Relaxed structures from a DFT study of the bcc W(110) / 7 O atoms per nm² / bcc W(110) junction

They can include metastable forms and reference structures, such as a clean host or a free molecule. Learned potentials proposed many of the starting structures, and made any amorphous part.

The stack (4 O and 80 W atoms), relaxed in r2SCAN under constraints:
84
Lattice="7.7624 0 0 2.5875 7.3185 0 0 0 34" pbc="T T F"
W 3.881 0 6.5
W 1.294 0.915 6.5
W 6.469 1.83 6.5
W 3.881 2.744 6.5
W 1.294 3.659 6.5
W 6.469 4.574 6.5
W 3.881 5.489 6.5
W 9.056 6.404 6.5
W 0 0 8.741
W 5.175 0.915 8.741
W 2.587 1.83 8.741
W 7.762 2.744 8.741
W 5.175 3.659 8.741
W 2.587 4.574 8.741
W 7.762 5.489 8.741
W 5.175 6.404 8.741
W 1.294 0.905 10.988
W 6.466 1.826 10.98
W 3.881 2.737 10.985
W 1.301 3.663 10.981
W 6.472 4.576 10.983
W 3.883 5.49 10.99
W 9.055 6.404 10.993
W 6.463 7.304 10.987
W 5.188 0.879 13.236
W 2.6 1.787 13.219
W 7.791 2.745 13.162
W 5.149 3.676 13.21
W 2.59 4.592 13.211
W 7.758 5.503 13.25
W 5.184 6.4 13.263
W 2.606 7.284 13.269
W 6.518 1.863 15.216
W 3.844 2.741 15.345
W 1.302 3.676 15.337
W 6.423 4.607 15.439
W 1.388 0.816 15.511
W 3.883 5.377 15.61
W 9.026 6.244 15.627
W 6.443 7.229 15.676
O 7.391 0.729 16.612
O 4.987 1.617 16.601
O 1.345 2.43 17.023
O 6.703 3.318 17.011
W 2.477 4.137 17.947
W 7.656 5.122 17.996
W 5.036 5.989 18.013
W 4.944 3.231 18.112
W 2.497 6.759 18.184
W 5.03 0.371 18.287
W 2.488 1.306 18.278
W 7.577 2.184 18.407
W 1.183 0.372 20.413
W 3.732 2.26 20.404
W 1.144 3.168 20.387
W 6.314 4.082 20.354
W 3.735 4.966 20.361
W 8.924 5.863 20.373
W 6.329 6.774 20.413
W 6.303 1.302 20.461
W 5.03 0.386 22.643
W 2.45 1.312 22.639
W 7.627 2.223 22.644
W 5.037 3.144 22.636
W 2.456 4.064 22.637
W 7.625 4.963 22.631
W 5.036 5.877 22.634
W 2.447 6.791 22.641
W 1.154 0.392 24.883
W 6.329 1.307 24.883
W 3.742 2.222 24.883
W 1.154 3.136 24.883
W 6.329 4.051 24.883
W 3.742 4.966 24.883
W 8.917 5.881 24.883
W 6.329 6.796 24.883
W 5.036 0.392 27.124
W 2.448 1.307 27.124
W 7.623 2.222 27.124
W 5.036 3.136 27.124
W 2.448 4.051 27.124
W 7.623 4.966 27.124
W 5.036 5.881 27.124
W 2.448 6.796 27.124

One of the parted halves (4 O and 38 W atoms), relaxed in r2SCAN with the first 16 atoms held:
42
Lattice="7.7624 0 0 2.5875 7.3185 0 0 0 34" pbc="T T F"
W 3.881 0 6.5
W 1.294 0.915 6.5
W 6.469 1.83 6.5
W 3.881 2.744 6.5
W 1.294 3.659 6.5
W 6.469 4.574 6.5
W 3.881 5.489 6.5
W 9.056 6.404 6.5
W 0 0 8.741
W 5.175 0.915 8.741
W 2.587 1.83 8.741
W 7.762 2.744 8.741
W 5.175 3.659 8.741
W 2.587 4.574 8.741
W 7.762 5.489 8.741
W 5.175 6.404 8.741
W 1.305 0.913 10.984
W 6.462 1.829 10.987
W 3.881 2.754 10.981
W 9.051 3.657 10.976
W 6.465 4.572 10.986
W 3.891 5.49 10.988
W 9.063 6.399 10.98
W 6.465 7.312 10.976
W 5.169 0.944 13.183
W 2.575 1.804 13.203
W 7.783 2.744 13.174
W 2.594 4.546 13.241
W 7.758 5.51 13.228
W 10.326 7.29 13.199
W 5.195 3.659 13.262
W 5.178 6.412 13.263
W 1.275 0.956 15.38
W 6.492 1.787 15.355
W 9.053 3.669 15.422
W 6.499 4.509 15.38
W 3.853 5.522 15.446
W 9.051 6.428 15.39
O 5.735 0.52 16.543
O 1.98 2.184 16.584
O 2.233 5.051 16.56
O 5.248 5.041 16.699

One of the parted halves (3 O and 38 W atoms), relaxed in r2SCAN with the first 16 atoms held:
41
Lattice="7.7624 0 0 2.5875 7.3185 0 0 0 34" pbc="T T F"
W 3.881 0 6.5
W 1.294 0.915 6.5
W 6.469 1.83 6.5
W 3.881 2.744 6.5
W 1.294 3.659 6.5
W 6.469 4.574 6.5
W 3.881 5.489 6.5
W 9.056 6.404 6.5
W 0 0 8.741
W 5.175 0.915 8.741
W 2.587 1.83 8.741
W 7.762 2.744 8.741
W 5.175 3.659 8.741
W 2.587 4.574 8.741
W 7.762 5.489 8.741
W 5.175 6.404 8.741
W 1.302 0.917 10.988
W 6.46 1.828 10.987
W 3.884 2.75 10.976
W 9.052 3.662 10.978
W 6.462 4.575 10.992
W 3.887 5.489 10.992
W 9.06 6.401 10.978
W 6.466 7.313 10.976
W 5.171 0.934 13.192
W 2.591 1.811 13.192
W 7.788 2.762 13.193
W 2.604 4.554 13.227
W 7.746 5.51 13.226
W 10.323 7.302 13.192
W 5.196 3.644 13.266
W 5.154 6.42 13.266
W 1.274 0.978 15.368
W 6.487 1.768 15.368
W 9.027 3.696 15.371
W 6.485 4.478 15.405
W 3.864 5.587 15.405
W 9.084 6.368 15.371
O 5.795 0.467 16.554
O 1.965 2.277 16.555
O 5.175 5.033 16.69

One of the parted halves (1 O and 40 W atoms), relaxed in r2SCAN with the first 16 atoms held:
41
Lattice="7.7624 0 0 2.5875 7.3185 0 0 0 34" pbc="T T F"
W 3.699 0.212 24.433
W 1.112 1.127 24.433
W 6.287 2.042 24.433
W 3.699 2.957 24.433
W 8.874 3.872 24.433
W 6.287 4.786 24.433
W 3.699 5.701 24.433
W 8.874 6.616 24.433
W 7.581 0.212 26.674
W 4.993 1.127 26.674
W 2.406 2.042 26.674
W 7.581 2.957 26.674
W 4.993 3.872 26.674
W 2.406 4.786 26.674
W 7.581 5.701 26.674
W 4.993 6.616 26.674
O 3.332 0.729 16.562
W 4.989 1.11 17.711
W 5.014 6.613 17.711
W 7.562 0.21 17.801
W 2.373 2.091 17.764
W 7.582 2.922 17.78
W 5.002 3.887 17.798
W 2.44 4.773 17.781
W 7.644 5.612 17.808
W 3.702 0.208 19.93
W 1.118 1.119 19.936
W 3.707 2.95 19.934
W 6.282 4.784 19.938
W 8.88 6.62 19.939
W 6.295 2.036 19.957
W 8.876 3.871 19.954
W 3.703 5.692 19.957
W 7.581 0.213 22.196
W 4.996 1.127 22.188
W 2.408 2.039 22.188
W 7.579 2.957 22.186
W 4.993 3.871 22.196
W 2.406 4.789 22.186
W 7.579 5.704 22.19
W 4.993 6.613 22.189

One of the parted halves (2 O and 38 W atoms), relaxed in r2SCAN with the first 16 atoms held:
40
Lattice="7.7624 0 0 2.5875 7.3185 0 0 0 34" pbc="T T F"
W 3.881 0 6.5
W 1.294 0.915 6.5
W 6.469 1.83 6.5
W 3.881 2.744 6.5
W 1.294 3.659 6.5
W 6.469 4.574 6.5
W 3.881 5.489 6.5
W 9.056 6.404 6.5
W 0 0 8.741
W 5.175 0.915 8.741
W 2.587 1.83 8.741
W 7.762 2.744 8.741
W 5.175 3.659 8.741
W 2.587 4.574 8.741
W 7.762 5.489 8.741
W 5.175 6.404 8.741
W 1.301 0.924 10.989
W 6.464 1.826 10.989
W 3.886 2.749 10.979
W 1.3 3.67 10.969
W 6.468 4.57 10.998
W 3.897 5.495 10.987
W 9.058 6.404 10.972
W 6.471 7.317 10.981
W 5.156 0.926 13.214
W 2.583 1.805 13.198
W 7.773 2.731 13.223
W 2.597 4.555 13.216
W 7.745 5.503 13.217
W 10.328 7.283 13.185
W 5.171 3.653 13.258
W 5.152 6.409 13.264
W 6.573 1.797 15.261
W 9.079 6.412 15.31
W 1.263 0.986 15.394
W 1.339 3.765 15.397
W 6.505 4.52 15.397
W 3.84 5.585 15.406
O 1.948 2.317 16.569
O 5.203 5.092 16.677

One of the parted halves (2 O and 40 W atoms), relaxed in r2SCAN with the first 16 atoms held:
42
Lattice="7.7624 0 0 2.5875 7.3185 0 0 0 34" pbc="T T F"
W 3.699 0.212 24.433
W 1.112 1.127 24.433
W 6.287 2.042 24.433
W 3.699 2.957 24.433
W 8.874 3.872 24.433
W 6.287 4.786 24.433
W 3.699 5.701 24.433
W 8.874 6.616 24.433
W 7.581 0.212 26.674
W 4.993 1.127 26.674
W 2.406 2.042 26.674
W 7.581 2.957 26.674
W 4.993 3.872 26.674
W 2.406 4.786 26.674
W 7.581 5.701 26.674
W 4.993 6.616 26.674
O 1.475 3.315 16.566
O 5.926 5.343 16.566
W 7.621 2.876 17.723
W 5.05 3.875 17.737
W 2.35 4.783 17.737
W 7.541 5.782 17.723
W 7.565 0.178 17.797
W 5.01 1.161 17.797
W 2.479 1.992 17.772
W 4.921 6.666 17.772
W 3.707 0.2 19.943
W 1.106 1.139 19.943
W 3.7 2.957 19.946
W 8.871 3.881 19.927
W 6.291 4.777 19.927
W 3.699 5.701 19.946
W 6.273 2.041 19.954
W 8.889 6.617 19.954
W 7.58 0.211 22.192
W 4.994 1.128 22.192
W 2.405 2.045 22.18
W 7.578 2.958 22.19
W 4.992 3.87 22.194
W 2.407 4.788 22.194
W 7.584 5.699 22.19
W 4.994 6.613 22.18

One of the parted halves (4 O and 38 W atoms), relaxed in r2SCAN with the first 16 atoms held:
42
Lattice="7.7624 0 0 2.5875 7.3185 0 0 0 34" pbc="T T F"
W 3.881 0 6.5
W 1.294 0.915 6.5
W 6.469 1.83 6.5
W 3.881 2.744 6.5
W 1.294 3.659 6.5
W 6.469 4.574 6.5
W 3.881 5.489 6.5
W 9.056 6.404 6.5
W 0 0 8.741
W 5.175 0.915 8.741
W 2.587 1.83 8.741
W 7.762 2.744 8.741
W 5.175 3.659 8.741
W 2.587 4.574 8.741
W 7.762 5.489 8.741
W 5.175 6.404 8.741
W 1.305 0.913 10.984
W 6.463 1.828 10.987
W 3.882 2.754 10.981
W 9.051 3.657 10.976
W 6.466 4.572 10.986
W 3.892 5.49 10.989
W 9.064 6.399 10.98
W 6.466 7.312 10.976
W 5.17 0.944 13.183
W 2.576 1.804 13.203
W 7.784 2.743 13.174
W 2.595 4.545 13.241
W 7.76 5.509 13.228
W 10.327 7.289 13.199
W 5.196 3.658 13.263
W 5.179 6.412 13.264
W 1.277 0.956 15.38
W 6.494 1.786 15.356
W 9.055 3.669 15.423
W 6.501 4.508 15.38
W 3.854 5.522 15.446
W 9.053 6.427 15.389
O 5.737 0.519 16.543
O 1.984 2.183 16.584
O 2.235 5.05 16.562
O 5.248 5.038 16.7

One of the parted halves (40 W atoms), relaxed in r2SCAN with the first 16 atoms held:
40
Lattice="7.7624 0 0 2.5875 7.3185 0 0 0 34" pbc="T T F"
W 3.699 0.212 24.433
W 1.112 1.127 24.433
W 6.287 2.042 24.433
W 3.699 2.957 24.433
W 8.874 3.872 24.433
W 6.287 4.786 24.433
W 3.699 5.701 24.433
W 8.874 6.616 24.433
W 7.581 0.212 26.674
W 4.993 1.127 26.674
W 2.406 2.042 26.674
W 7.581 2.957 26.674
W 4.993 3.872 26.674
W 2.406 4.786 26.674
W 7.581 5.701 26.674
W 4.993 6.616 26.674
W 7.58 0.212 17.782
W 4.992 1.127 17.782
W 2.406 2.042 17.782
W 7.58 2.957 17.782
W 4.992 3.871 17.782
W 2.405 4.786 17.782
W 7.58 5.701 17.782
W 4.992 6.616 17.782
W 3.699 0.212 19.942
W 1.112 1.127 19.942
W 6.287 2.042 19.942
W 3.699 2.957 19.942
W 8.874 3.872 19.942
W 6.287 4.787 19.942
W 3.699 5.701 19.942
W 8.874 6.616 19.942
W 7.58 0.212 22.189
W 4.993 1.127 22.189
W 2.406 2.042 22.189
W 7.58 2.957 22.189
W 4.993 3.872 22.19
W 2.406 4.786 22.189
W 7.58 5.701 22.189
W 4.993 6.616 22.19

One of the parted halves (3 O and 38 W atoms), relaxed in r2SCAN with the first 16 atoms held:
41
Lattice="7.7624 0 0 2.5875 7.3185 0 0 0 34" pbc="T T F"
W 3.881 0 6.5
W 1.294 0.915 6.5
W 6.469 1.83 6.5
W 3.881 2.744 6.5
W 1.294 3.659 6.5
W 6.469 4.574 6.5
W 3.881 5.489 6.5
W 9.056 6.404 6.5
W 0 0 8.741
W 5.175 0.915 8.741
W 2.587 1.83 8.741
W 7.762 2.744 8.741
W 5.175 3.659 8.741
W 2.587 4.574 8.741
W 7.762 5.489 8.741
W 5.175 6.404 8.741
W 1.302 0.916 10.988
W 6.46 1.828 10.988
W 3.884 2.75 10.976
W 9.052 3.662 10.978
W 6.462 4.574 10.992
W 3.888 5.489 10.992
W 9.06 6.401 10.978
W 6.466 7.313 10.976
W 5.171 0.934 13.192
W 2.591 1.811 13.192
W 7.789 2.761 13.193
W 2.604 4.554 13.226
W 7.746 5.51 13.227
W 10.323 7.302 13.192
W 5.196 3.644 13.267
W 5.154 6.42 13.267
W 1.274 0.978 15.368
W 6.487 1.768 15.368
W 9.028 3.696 15.371
W 6.486 4.477 15.405
W 3.864 5.586 15.405
W 9.085 6.367 15.372
O 5.796 0.469 16.554
O 1.968 2.277 16.553
O 5.176 5.035 16.69

One of the parted halves (1 O and 40 W atoms), relaxed in r2SCAN with the first 16 atoms held:
41
Lattice="7.7624 0 0 2.5875 7.3185 0 0 0 34" pbc="T T F"
W 3.699 0.212 24.433
W 1.112 1.127 24.433
W 6.287 2.042 24.433
W 3.699 2.957 24.433
W 8.874 3.872 24.433
W 6.287 4.786 24.433
W 3.699 5.701 24.433
W 8.874 6.616 24.433
W 7.581 0.212 26.674
W 4.993 1.127 26.674
W 2.406 2.042 26.674
W 7.581 2.957 26.674
W 4.993 3.872 26.674
W 2.406 4.786 26.674
W 7.581 5.701 26.674
W 4.993 6.616 26.674
O 3.332 3.473 16.562
W 2.426 2.038 17.711
W 4.988 3.854 17.711
W 7.615 0.199 17.781
W 5.056 1.037 17.808
W 7.562 2.954 17.801
W 2.372 4.834 17.764
W 7.581 5.666 17.78
W 5.002 6.632 17.799
W 3.695 0.209 19.938
W 6.292 2.046 19.938
W 3.703 2.953 19.93
W 8.88 3.863 19.936
W 3.707 5.695 19.934
W 1.116 1.118 19.957
W 6.294 4.78 19.957
W 8.876 6.615 19.954
W 7.581 0.215 22.186
W 4.992 1.13 22.19
W 2.406 2.039 22.189
W 7.581 2.957 22.196
W 4.996 3.872 22.188
W 2.408 4.784 22.188
W 7.58 5.701 22.186
W 4.993 6.616 22.196

One of the parted halves (1 O and 32 W atoms), relaxed in r2SCAN with the first 16 atoms held:
33
Lattice="7.7624 0 0 2.5875 7.3185 0 0 0 34" pbc="T T F"
W 3.881 0 6.5
W 1.294 0.915 6.5
W 6.469 1.83 6.5
W 3.881 2.744 6.5
W 1.294 3.659 6.5
W 6.469 4.574 6.5
W 3.881 5.489 6.5
W 9.056 6.404 6.5
W 0 0 8.741
W 5.175 0.915 8.741
W 2.587 1.83 8.741
W 7.762 2.744 8.741
W 5.175 3.659 8.741
W 2.587 4.574 8.741
W 7.762 5.489 8.741
W 5.175 6.404 8.741
W 3.88 0.003 11.007
W 1.289 0.911 10.997
W 6.465 1.838 10.98
W 3.887 2.747 10.998
W 1.294 3.659 10.983
W 6.463 4.58 11.001
W 3.876 5.495 10.981
W 9.051 6.41 11
W 0.023 0.002 13.136
W 2.526 1.918 13.135
W 5.166 3.639 13.137
W 5.156 0.918 13.221
W 7.732 2.756 13.153
W 2.588 4.608 13.154
W 7.792 5.445 13.171
W 5.179 6.42 13.222
O 6.836 6.801 14.374

One of the parted halves (3 O and 46 W atoms), relaxed in r2SCAN with the first 16 atoms held:
49
Lattice="7.7624 0 0 2.5875 7.3185 0 0 0 34" pbc="T T F"
W 3.699 0.212 24.433
W 1.112 1.127 24.433
W 6.287 2.042 24.433
W 3.699 2.957 24.433
W 8.874 3.872 24.433
W 6.287 4.786 24.433
W 3.699 5.701 24.433
W 8.874 6.616 24.433
W 7.581 0.212 26.674
W 4.993 1.127 26.674
W 2.406 2.042 26.674
W 7.581 2.957 26.674
W 4.993 3.872 26.674
W 2.406 4.786 26.674
W 7.581 5.701 26.674
W 4.993 6.616 26.674
O 4.995 5.241 14.241
O 5.616 0.679 14.377
O 1.789 2.486 14.377
W 6.307 4.69 15.529
W 3.686 5.794 15.528
W 1.093 1.185 15.566
W 6.312 1.98 15.567
W 8.85 3.904 15.556
W 8.904 6.58 15.555
W 7.558 0.192 17.738
W 4.989 1.142 17.736
W 2.416 2.024 17.736
W 7.609 2.974 17.738
W 5.018 3.852 17.66
W 2.425 4.762 17.7
W 7.567 5.722 17.7
W 4.974 6.632 17.66
W 1.123 1.129 19.945
W 6.28 2.038 19.945
W 6.281 4.784 19.942
W 3.709 5.701 19.942
W 3.7 0.207 19.956
W 3.703 2.96 19.956
W 8.875 3.875 19.957
W 8.878 6.61 19.957
W 7.578 0.211 22.185
W 4.993 1.125 22.189
W 2.407 2.043 22.189
W 7.585 2.957 22.185
W 4.994 3.869 22.18
W 2.409 4.788 22.192
W 7.579 5.698 22.192
W 4.994 6.617 22.18
